Relaxed structures from a DFT study of EtOH adsorbed on hydroxylated rutile SnO2(110), with 4.7 terminal OH and 4.7 bridging OH per nm²

They can include metastable forms and reference structures, such as a clean host or a free molecule. Learned potentials proposed many of the starting structures, and made any amorphous part.

A slab (C2H30O109Sn48), relaxed in r2SCAN+rVV10 with the first 90 atoms held:
189
Lattice="11.7086 0 0 4.0184 10.9974 0 0 0 36" pbc="T T F"
H 0.828 0.143 5.003
H 3.453 1.976 5.006
H 6.062 3.806 5
H 8.692 5.643 5.003
H 11.317 7.475 5.007
H 13.927 9.304 5.001
O 2.922 1.295 5.444
O 5.537 3.125 5.444
O 8.164 4.962 5.444
O 10.786 6.794 5.445
O 13.402 8.622 5.445
O 4.319 10.459 5.444
H 6.565 1.755 5.693
H 9.187 3.588 5.692
H 11.807 5.422 5.694
H 2.718 7.256 5.695
H 5.341 9.089 5.694
H 7.963 10.921 5.693
O 7.095 1.01 6.107
O 9.716 2.843 6.107
O 12.337 4.676 6.109
O 3.249 6.51 6.108
O 5.871 8.343 6.108
O 8.492 10.176 6.108
O 9.669 0.12 7.24
O 12.29 1.953 7.241
O 3.202 3.786 7.242
O 5.824 5.619 7.24
O 8.445 7.452 7.241
O 11.066 9.284 7.242
Sn 2.659 1.777 7.392
Sn 5.279 3.61 7.392
Sn 7.901 5.443 7.391
Sn 10.522 7.275 7.392
Sn 13.143 9.109 7.392
Sn 4.056 10.942 7.392
Sn 8.5 1.793 7.465
Sn 11.122 3.626 7.466
Sn 2.034 5.459 7.466
Sn 4.655 7.292 7.465
Sn 7.277 9.125 7.465
Sn 9.898 10.958 7.466
O 4.719 1.633 7.638
O 7.339 3.466 7.635
O 9.961 5.299 7.638
O 12.582 7.132 7.638
O 3.494 8.965 7.635
O 6.116 10.798 7.637
O 7.262 0.776 8.745
O 9.883 2.609 8.745
O 12.504 4.442 8.746
O 3.417 6.274 8.745
O 6.038 8.107 8.745
O 8.659 9.94 8.746
O 11.658 0.071 9.449
O 2.571 1.904 9.449
O 5.192 3.738 9.449
O 7.813 5.571 9.449
O 10.434 7.403 9.45
O 13.056 9.236 9.45
Sn 1.314 0.911 10.747
O 5.114 1.058 10.712
Sn 3.936 2.744 10.747
O 7.735 2.891 10.712
Sn 6.556 4.577 10.747
O 10.356 4.724 10.713
Sn 9.178 6.41 10.747
O 12.977 6.557 10.713
Sn 11.799 8.243 10.747
O 3.89 8.39 10.713
Sn 14.42 10.076 10.748
O 6.511 10.223 10.714
Sn 7.173 0.904 10.802
Sn 9.794 2.737 10.802
Sn 12.415 4.57 10.802
Sn 3.328 6.403 10.802
Sn 5.949 8.236 10.802
Sn 8.57 10.069 10.803
O 9.226 0.759 10.857
O 11.847 2.592 10.857
O 2.76 4.425 10.857
O 5.381 6.258 10.858
O 8.002 8.091 10.858
O 10.623 9.924 10.857
O 2.657 1.782 12.054
O 5.278 3.615 12.054
O 7.899 5.448 12.054
O 10.52 7.28 12.055
O 13.141 9.114 12.055
O 4.054 10.947 12.054
O 7.124 0.977 12.849
O 12.363 4.639 12.848
O 3.278 6.476 12.847
O 5.897 8.308 12.847
O 8.521 10.143 12.847
O 9.745 2.808 12.851
O 9.642 0.164 14.042
O 12.261 1.997 14.048
O 3.179 3.831 14.046
O 5.796 5.664 14.041
O 8.416 7.496 14.043
O 11.039 9.332 14.043
Sn 11.694 0.019 14.099
Sn 2.607 1.854 14.098
Sn 5.231 3.686 14.102
Sn 7.849 5.518 14.101
Sn 13.709 5.511 14.15
Sn 10.47 7.352 14.098
Sn 7.241 9.177 14.15
Sn 13.092 9.184 14.1
Sn 5.847 0.015 14.155
O 4.667 1.7 14.191
Sn 8.468 1.846 14.157
O 7.288 3.531 14.195
Sn 11.084 3.679 14.165
O 9.908 5.365 14.184
O 12.53 7.198 14.191
Sn 4.621 7.344 14.155
O 3.442 9.03 14.19
O 6.063 10.864 14.191
O 12.464 4.511 15.447
O 8.604 10.016 15.445
O 7.212 0.857 15.459
O 9.822 2.678 15.465
O 3.368 6.346 15.45
O 5.986 8.185 15.453
O 10.378 7.485 16.149
O 11.602 0.144 16.156
O 2.522 1.976 16.153
O 5.152 3.812 16.164
O 7.755 5.639 16.157
O 13.003 9.32 16.156
O 10.31 4.796 17.197
O 5.059 1.121 17.254
O 7.681 2.943 17.333
O 12.931 6.622 17.253
O 3.838 8.452 17.264
O 6.462 10.286 17.273
Sn 1.28 0.961 17.43
Sn 3.9 2.796 17.429
Sn 9.148 6.457 17.43
Sn 11.765 8.288 17.428
Sn 14.385 10.127 17.438
Sn 7.12 0.967 17.517
Sn 9.749 2.822 17.533
Sn 6.528 4.629 17.454
Sn 12.361 4.646 17.502
Sn 3.278 6.475 17.507
Sn 5.899 8.307 17.511
Sn 8.52 10.137 17.495
O 11.828 2.632 17.646
O 10.594 9.958 17.639
O 9.197 0.806 17.707
O 2.732 4.468 17.663
O 5.354 6.299 17.669
O 7.975 8.134 17.66
O 2.684 1.747 18.792
O 5.293 3.581 18.804
O 7.944 5.41 18.794
O 10.555 7.239 18.785
O 13.17 9.069 18.793
O 4.088 10.904 18.792
H 3.212 1.007 19.208
H 5.797 2.84 19.236
H 8.504 4.672 19.207
H 11.092 6.485 19.189
H 13.7 8.319 19.201
H 4.621 10.156 19.203
O 9.607 3.453 19.434
O 12.06 5.119 19.442
O 6.729 1.303 19.488
O 3.014 6.963 19.456
O 5.63 8.791 19.459
O 8.299 10.636 19.451
H 6.04 0.67 19.759
H 11.419 4.48 19.801
H 2.501 6.278 19.908
H 5.096 8.11 19.893
H 7.819 9.946 19.929
H 9.344 2.772 20.112
H 13.675 10.919 20.573
H 7.986 1.412 20.704
H 11.434 1.608 21.03
O 8.777 1.692 21.211
C 9.608 0.554 21.465
C 10.985 1.041 21.849
H 11.638 0.195 22.073
H 13.186 10.958 22.276
H 10.932 1.681 22.73

A slab (C2H30O109Sn48), relaxed in r2SCAN+rVV10 with the first 90 atoms held:
189
Lattice="11.7086 0 0 4.0184 10.9974 0 0 0 36" pbc="T T F"
H 0.828 0.143 5.003
H 3.453 1.976 5.006
H 6.062 3.806 5
H 8.692 5.643 5.003
H 11.317 7.475 5.007
H 13.927 9.304 5.001
O 2.922 1.295 5.444
O 5.537 3.125 5.444
O 8.164 4.962 5.444
O 10.786 6.794 5.445
O 13.402 8.622 5.445
O 4.319 10.459 5.444
H 6.565 1.755 5.693
H 9.187 3.588 5.692
H 11.807 5.422 5.694
H 2.718 7.256 5.695
H 5.341 9.089 5.694
H 7.963 10.921 5.693
O 7.095 1.01 6.107
O 9.716 2.843 6.107
O 12.337 4.676 6.109
O 3.249 6.51 6.108
O 5.871 8.343 6.108
O 8.492 10.176 6.108
O 9.669 0.12 7.24
O 12.29 1.953 7.241
O 3.202 3.786 7.242
O 5.824 5.619 7.24
O 8.445 7.452 7.241
O 11.066 9.284 7.242
Sn 2.659 1.777 7.392
Sn 5.279 3.61 7.392
Sn 7.901 5.443 7.391
Sn 10.522 7.275 7.392
Sn 13.143 9.109 7.392
Sn 4.056 10.942 7.392
Sn 8.5 1.793 7.465
Sn 11.122 3.626 7.466
Sn 2.034 5.459 7.466
Sn 4.655 7.292 7.465
Sn 7.277 9.125 7.465
Sn 9.898 10.958 7.466
O 4.719 1.633 7.638
O 7.339 3.466 7.635
O 9.961 5.299 7.638
O 12.582 7.132 7.638
O 3.494 8.965 7.635
O 6.116 10.798 7.637
O 7.262 0.776 8.745
O 9.883 2.609 8.745
O 12.504 4.442 8.746
O 3.417 6.274 8.745
O 6.038 8.107 8.745
O 8.659 9.94 8.746
O 11.658 0.071 9.449
O 2.571 1.904 9.449
O 5.192 3.738 9.449
O 7.813 5.571 9.449
O 10.434 7.403 9.45
O 13.056 9.236 9.45
Sn 1.314 0.911 10.747
O 5.114 1.058 10.712
Sn 3.936 2.744 10.747
O 7.735 2.891 10.712
Sn 6.556 4.577 10.747
O 10.356 4.724 10.713
Sn 9.178 6.41 10.747
O 12.977 6.557 10.713
Sn 11.799 8.243 10.747
O 3.89 8.39 10.713
Sn 14.42 10.076 10.748
O 6.511 10.223 10.714
Sn 7.173 0.904 10.802
Sn 9.794 2.737 10.802
Sn 12.415 4.57 10.802
Sn 3.328 6.403 10.802
Sn 5.949 8.236 10.802
Sn 8.57 10.069 10.803
O 9.226 0.759 10.857
O 11.847 2.592 10.857
O 2.76 4.425 10.857
O 5.381 6.258 10.858
O 8.002 8.091 10.858
O 10.623 9.924 10.857
O 2.657 1.782 12.054
O 5.278 3.615 12.054
O 7.899 5.448 12.054
O 10.52 7.28 12.055
O 13.141 9.114 12.055
O 4.054 10.947 12.054
O 7.123 0.977 12.847
O 9.742 2.809 12.847
O 12.366 4.643 12.846
O 3.279 6.477 12.849
O 8.518 10.138 12.849
O 5.9 8.308 12.851
O 9.642 0.165 14.041
O 12.261 1.998 14.043
O 3.176 3.833 14.042
O 5.797 5.663 14.042
O 8.416 7.496 14.048
O 11.043 9.33 14.046
Sn 11.694 0.019 14.101
Sn 2.606 1.854 14.097
Sn 5.229 3.686 14.099
Sn 11.086 3.679 14.149
Sn 7.849 5.518 14.099
Sn 10.47 7.353 14.098
Sn 13.094 9.185 14.103
Sn 5.845 0.013 14.15
O 4.667 1.7 14.19
Sn 8.466 1.846 14.155
O 7.287 3.531 14.19
O 9.908 5.365 14.191
Sn 13.71 5.514 14.154
O 12.531 7.199 14.191
Sn 4.623 7.345 14.156
O 3.443 9.03 14.195
Sn 7.239 9.177 14.165
O 6.062 10.864 14.184
O 12.45 4.518 15.444
O 8.619 10.011 15.447
O 7.213 0.848 15.45
O 9.831 2.686 15.453
O 3.367 6.356 15.457
O 5.977 8.177 15.465
O 2.514 1.987 16.148
O 11.6 0.141 16.157
O 5.139 3.822 16.156
O 7.757 5.643 16.156
O 10.385 7.476 16.152
O 13.015 9.311 16.164
O 6.465 10.295 17.195
O 5.068 1.124 17.252
O 7.683 2.954 17.265
O 10.307 4.788 17.272
O 12.922 6.62 17.253
O 3.835 8.441 17.334
Sn 1.284 0.958 17.429
Sn 3.901 2.79 17.428
Sn 6.521 4.628 17.438
Sn 9.143 6.461 17.43
Sn 11.763 8.295 17.429
Sn 7.123 0.977 17.506
Sn 9.744 2.809 17.511
Sn 12.364 4.639 17.494
Sn 3.275 6.466 17.515
Sn 5.904 8.322 17.532
Sn 8.516 10.146 17.502
Sn 14.392 10.128 17.454
O 2.73 4.459 17.638
O 7.983 8.131 17.645
O 9.199 0.801 17.669
O 11.82 2.635 17.659
O 5.352 6.306 17.708
O 10.595 9.968 17.662
O 2.692 1.741 18.784
O 5.307 3.571 18.792
O 7.934 5.405 18.791
O 10.547 7.246 18.791
O 13.156 9.08 18.804
O 4.098 10.909 18.793
H 3.228 0.987 19.188
H 5.837 2.821 19.201
H 8.467 4.657 19.201
H 11.075 6.506 19.207
H 13.66 8.338 19.235
H 4.661 10.171 19.205
O 5.762 8.955 19.433
O 8.216 10.619 19.442
O 6.857 1.465 19.455
O 9.476 3.294 19.459
O 12.143 5.138 19.45
O 2.884 6.801 19.485
H 13.906 6.166 19.757
H 7.575 9.981 19.802
H 6.344 0.78 19.907
H 8.944 2.613 19.894
H 11.663 4.448 19.929
H 5.493 8.277 20.113
H 5.815 5.434 20.588
H 4.138 6.916 20.698
H 7.58 7.144 21.027
O 4.924 7.203 21.209
C 5.764 6.076 21.474
C 7.137 6.579 21.85
H 7.799 5.742 22.081
H 5.331 5.488 22.292
H 7.08 7.227 22.727

A slab (C2H30O109Sn48), relaxed in r2SCAN+rVV10 with the first 90 atoms held:
189
Lattice="11.7086 0 0 4.0184 10.9974 0 0 0 36" pbc="T T F"
H 0.828 0.143 5.003
H 3.453 1.976 5.006
H 6.062 3.806 5
H 8.692 5.643 5.003
H 11.317 7.475 5.007
H 13.927 9.304 5.001
O 2.922 1.295 5.444
O 5.537 3.125 5.444
O 8.164 4.962 5.444
O 10.786 6.794 5.445
O 13.402 8.622 5.445
O 4.319 10.459 5.444
H 6.565 1.755 5.693
H 9.187 3.588 5.692
H 11.807 5.422 5.694
H 2.718 7.256 5.695
H 5.341 9.089 5.694
H 7.963 10.921 5.693
O 7.095 1.01 6.107
O 9.716 2.843 6.107
O 12.337 4.676 6.109
O 3.249 6.51 6.108
O 5.871 8.343 6.108
O 8.492 10.176 6.108
O 9.669 0.12 7.24
O 12.29 1.953 7.241
O 3.202 3.786 7.242
O 5.824 5.619 7.24
O 8.445 7.452 7.241
O 11.066 9.284 7.242
Sn 2.659 1.777 7.392
Sn 5.279 3.61 7.392
Sn 7.901 5.443 7.391
Sn 10.522 7.275 7.392
Sn 13.143 9.109 7.392
Sn 4.056 10.942 7.392
Sn 8.5 1.793 7.465
Sn 11.122 3.626 7.466
Sn 2.034 5.459 7.466
Sn 4.655 7.292 7.465
Sn 7.277 9.125 7.465
Sn 9.898 10.958 7.466
O 4.719 1.633 7.638
O 7.339 3.466 7.635
O 9.961 5.299 7.638
O 12.582 7.132 7.638
O 3.494 8.965 7.635
O 6.116 10.798 7.637
O 7.262 0.776 8.745
O 9.883 2.609 8.745
O 12.504 4.442 8.746
O 3.417 6.274 8.745
O 6.038 8.107 8.745
O 8.659 9.94 8.746
O 11.658 0.071 9.449
O 2.571 1.904 9.449
O 5.192 3.738 9.449
O 7.813 5.571 9.449
O 10.434 7.403 9.45
O 13.056 9.236 9.45
Sn 1.314 0.911 10.747
O 5.114 1.058 10.712
Sn 3.936 2.744 10.747
O 7.735 2.891 10.712
Sn 6.556 4.577 10.747
O 10.356 4.724 10.713
Sn 9.178 6.41 10.747
O 12.977 6.557 10.713
Sn 11.799 8.243 10.747
O 3.89 8.39 10.713
Sn 14.42 10.076 10.748
O 6.511 10.223 10.714
Sn 7.173 0.904 10.802
Sn 9.794 2.737 10.802
Sn 12.415 4.57 10.802
Sn 3.328 6.403 10.802
Sn 5.949 8.236 10.802
Sn 8.57 10.069 10.803
O 9.226 0.759 10.857
O 11.847 2.592 10.857
O 2.76 4.425 10.857
O 5.381 6.258 10.858
O 8.002 8.091 10.858
O 10.623 9.924 10.857
O 2.657 1.782 12.054
O 5.278 3.615 12.054
O 7.899 5.448 12.054
O 10.52 7.28 12.055
O 13.141 9.114 12.055
O 4.054 10.947 12.054
O 7.123 0.977 12.847
O 9.742 2.809 12.847
O 12.366 4.643 12.846
O 3.28 6.477 12.849
O 8.518 10.137 12.849
O 5.901 8.308 12.851
O 9.642 0.165 14.042
O 12.261 1.997 14.043
O 3.176 3.833 14.043
O 5.797 5.663 14.042
O 8.416 7.496 14.048
O 11.043 9.329 14.046
Sn 11.695 0.019 14.102
Sn 2.607 1.853 14.098
Sn 5.229 3.686 14.099
Sn 11.086 3.678 14.149
Sn 7.849 5.518 14.099
Sn 10.47 7.352 14.098
Sn 13.094 9.185 14.102
Sn 5.845 0.013 14.151
O 4.667 1.7 14.19
Sn 8.466 1.845 14.155
O 7.288 3.531 14.19
O 9.908 5.364 14.191
Sn 13.71 5.514 14.152
O 12.531 7.198 14.189
Sn 4.624 7.345 14.156
O 3.443 9.03 14.195
Sn 7.239 9.177 14.167
O 6.063 10.863 14.186
O 12.451 4.515 15.443
O 8.617 10.012 15.448
O 7.213 0.848 15.451
O 9.832 2.685 15.453
O 3.368 6.354 15.455
O 5.978 8.177 15.467
O 2.516 1.985 16.15
O 11.602 0.141 16.159
O 5.14 3.821 16.156
O 7.758 5.643 16.156
O 10.385 7.476 16.151
O 13.016 9.311 16.162
O 12.921 6.618 17.245
O 6.464 10.291 17.207
O 5.068 1.123 17.254
O 7.684 2.953 17.265
O 10.309 4.787 17.272
O 3.837 8.442 17.332
Sn 1.286 0.957 17.432
Sn 3.903 2.79 17.429
Sn 6.523 4.627 17.438
Sn 9.145 6.46 17.43
Sn 11.764 8.295 17.427
Sn 7.123 0.976 17.508
Sn 9.745 2.808 17.51
Sn 12.366 4.638 17.493
Sn 3.273 6.467 17.51
Sn 5.905 8.318 17.538
Sn 8.516 10.144 17.504
Sn 14.392 10.127 17.453
O 2.732 4.46 17.641
O 7.985 8.13 17.643
O 9.2 0.8 17.669
O 11.822 2.634 17.66
O 5.35 6.302 17.707
O 10.596 9.967 17.661
O 2.693 1.741 18.787
O 5.307 3.573 18.792
O 7.939 5.404 18.79
O 10.55 7.246 18.79
O 13.155 9.08 18.801
O 4.098 10.907 18.796
H 3.229 0.988 19.191
H 5.836 2.825 19.205
H 8.472 4.654 19.2
H 11.078 6.507 19.207
H 13.66 8.335 19.229
H 4.652 10.17 19.215
O 12.15 5.139 19.449
O 5.761 8.929 19.446
O 8.219 10.621 19.443
O 6.858 1.463 19.457
O 9.479 3.292 19.458
O 2.867 6.818 19.475
H 13.892 6.181 19.753
H 7.588 9.976 19.81
H 6.344 0.778 19.907
H 8.947 2.612 19.895
H 11.674 4.449 19.932
H 5.507 8.246 20.122
H 6.142 5.637 20.539
H 4.11 6.929 20.667
H 3.972 4.572 21.183
O 4.888 7.145 21.226
C 5.619 5.937 21.455
C 4.721 4.819 21.939
H 5.306 3.916 22.129
H 6.377 6.181 22.202
H 4.211 5.103 22.86

A slab (C2H30O109Sn48), relaxed in r2SCAN+rVV10 with the first 90 atoms held:
189
Lattice="11.7086 0 0 4.0184 10.9974 0 0 0 36" pbc="T T F"
H 0.828 0.143 5.003
H 3.453 1.976 5.006
H 6.062 3.806 5
H 8.692 5.643 5.003
H 11.317 7.475 5.007
H 13.927 9.304 5.001
O 2.922 1.295 5.444
O 5.537 3.125 5.444
O 8.164 4.962 5.444
O 10.786 6.794 5.445
O 13.402 8.622 5.445
O 4.319 10.459 5.444
H 6.565 1.755 5.693
H 9.187 3.588 5.692
H 11.807 5.422 5.694
H 2.718 7.256 5.695
H 5.341 9.089 5.694
H 7.963 10.921 5.693
O 7.095 1.01 6.107
O 9.716 2.843 6.107
O 12.337 4.676 6.109
O 3.249 6.51 6.108
O 5.871 8.343 6.108
O 8.492 10.176 6.108
O 9.669 0.12 7.24
O 12.29 1.953 7.241
O 3.202 3.786 7.242
O 5.824 5.619 7.24
O 8.445 7.452 7.241
O 11.066 9.284 7.242
Sn 2.659 1.777 7.392
Sn 5.279 3.61 7.392
Sn 7.901 5.443 7.391
Sn 10.522 7.275 7.392
Sn 13.143 9.109 7.392
Sn 4.056 10.942 7.392
Sn 8.5 1.793 7.465
Sn 11.122 3.626 7.466
Sn 2.034 5.459 7.466
Sn 4.655 7.292 7.465
Sn 7.277 9.125 7.465
Sn 9.898 10.958 7.466
O 4.719 1.633 7.638
O 7.339 3.466 7.635
O 9.961 5.299 7.638
O 12.582 7.132 7.638
O 3.494 8.965 7.635
O 6.116 10.798 7.637
O 7.262 0.776 8.745
O 9.883 2.609 8.745
O 12.504 4.442 8.746
O 3.417 6.274 8.745
O 6.038 8.107 8.745
O 8.659 9.94 8.746
O 11.658 0.071 9.449
O 2.571 1.904 9.449
O 5.192 3.738 9.449
O 7.813 5.571 9.449
O 10.434 7.403 9.45
O 13.056 9.236 9.45
Sn 1.314 0.911 10.747
O 5.114 1.058 10.712
Sn 3.936 2.744 10.747
O 7.735 2.891 10.712
Sn 6.556 4.577 10.747
O 10.356 4.724 10.713
Sn 9.178 6.41 10.747
O 12.977 6.557 10.713
Sn 11.799 8.243 10.747
O 3.89 8.39 10.713
Sn 14.42 10.076 10.748
O 6.511 10.223 10.714
Sn 7.173 0.904 10.802
Sn 9.794 2.737 10.802
Sn 12.415 4.57 10.802
Sn 3.328 6.403 10.802
Sn 5.949 8.236 10.802
Sn 8.57 10.069 10.803
O 9.226 0.759 10.857
O 11.847 2.592 10.857
O 2.76 4.425 10.857
O 5.381 6.258 10.858
O 8.002 8.091 10.858
O 10.623 9.924 10.857
O 2.657 1.782 12.054
O 5.278 3.615 12.054
O 7.899 5.448 12.054
O 10.52 7.28 12.055
O 13.141 9.114 12.055
O 4.054 10.947 12.054
O 7.122 0.977 12.847
O 9.742 2.809 12.847
O 12.366 4.643 12.847
O 3.279 6.475 12.85
O 8.518 10.139 12.849
O 5.899 8.307 12.85
O 9.641 0.165 14.041
O 12.261 1.997 14.043
O 3.176 3.832 14.044
O 5.797 5.662 14.043
O 8.417 7.496 14.046
O 11.041 9.33 14.044
Sn 11.694 0.019 14.102
Sn 2.606 1.853 14.098
Sn 5.228 3.686 14.099
Sn 7.849 5.518 14.099
Sn 10.47 7.352 14.099
Sn 13.093 9.184 14.102
Sn 5.845 0.013 14.151
O 4.666 1.699 14.191
Sn 8.466 1.846 14.154
O 7.287 3.531 14.19
Sn 11.087 3.678 14.151
O 9.908 5.364 14.192
Sn 13.709 5.513 14.157
O 12.53 7.198 14.189
Sn 4.622 7.344 14.158
O 3.443 9.03 14.193
Sn 7.239 9.176 14.162
O 6.062 10.863 14.188
O 12.453 4.511 15.448
O 8.614 10.014 15.449
O 7.211 0.85 15.451
O 9.831 2.685 15.452
O 3.367 6.352 15.458
O 5.984 8.176 15.46
O 11.598 0.146 16.16
O 2.514 1.984 16.152
O 5.14 3.817 16.157
O 7.759 5.642 16.156
O 10.384 7.479 16.154
O 13.009 9.312 16.159
O 12.916 6.615 17.243
O 6.46 10.29 17.22
O 5.066 1.123 17.263
O 7.683 2.953 17.27
O 10.306 4.785 17.271
O 3.846 8.452 17.294
Sn 1.282 0.956 17.434
Sn 3.899 2.792 17.429
Sn 6.522 4.629 17.437
Sn 9.145 6.46 17.431
Sn 11.766 8.293 17.434
Sn 14.388 10.123 17.449
Sn 7.123 0.975 17.507
Sn 9.745 2.807 17.509
Sn 12.366 4.64 17.501
Sn 3.272 6.479 17.517
Sn 5.904 8.312 17.526
Sn 8.516 10.143 17.503
O 7.983 8.131 17.644
O 9.198 0.801 17.669
O 11.821 2.632 17.664
O 2.733 4.465 17.658
O 5.351 6.301 17.694
O 10.594 9.967 17.668
O 2.691 1.739 18.79
O 5.308 3.568 18.794
O 7.935 5.404 18.792
O 10.55 7.242 18.794
O 13.169 9.068 18.797
O 4.09 10.905 18.8
H 3.227 0.984 19.189
H 5.84 2.818 19.2
H 8.47 4.653 19.193
H 11.08 6.497 19.204
H 13.696 8.308 19.204
H 4.622 10.166 19.226
O 5.739 8.893 19.446
O 8.211 10.606 19.449
O 6.859 1.46 19.461
O 9.475 3.288 19.461
O 12.12 5.125 19.455
O 2.913 6.915 19.456
H 2.298 6.254 19.812
H 7.572 9.961 19.796
H 6.342 0.772 19.903
H 8.935 2.607 19.887
H 11.603 4.44 19.902
H 5.598 8.162 20.081
H 4.751 5.406 20.503
H 6.989 4.48 21.128
O 5.816 6.895 21.336
C 5.191 5.612 21.476
H 5.687 3.564 21.905
C 6.182 4.537 21.86
H 6.286 7.101 22.149
H 4.375 5.676 22.205
H 6.622 4.733 22.842
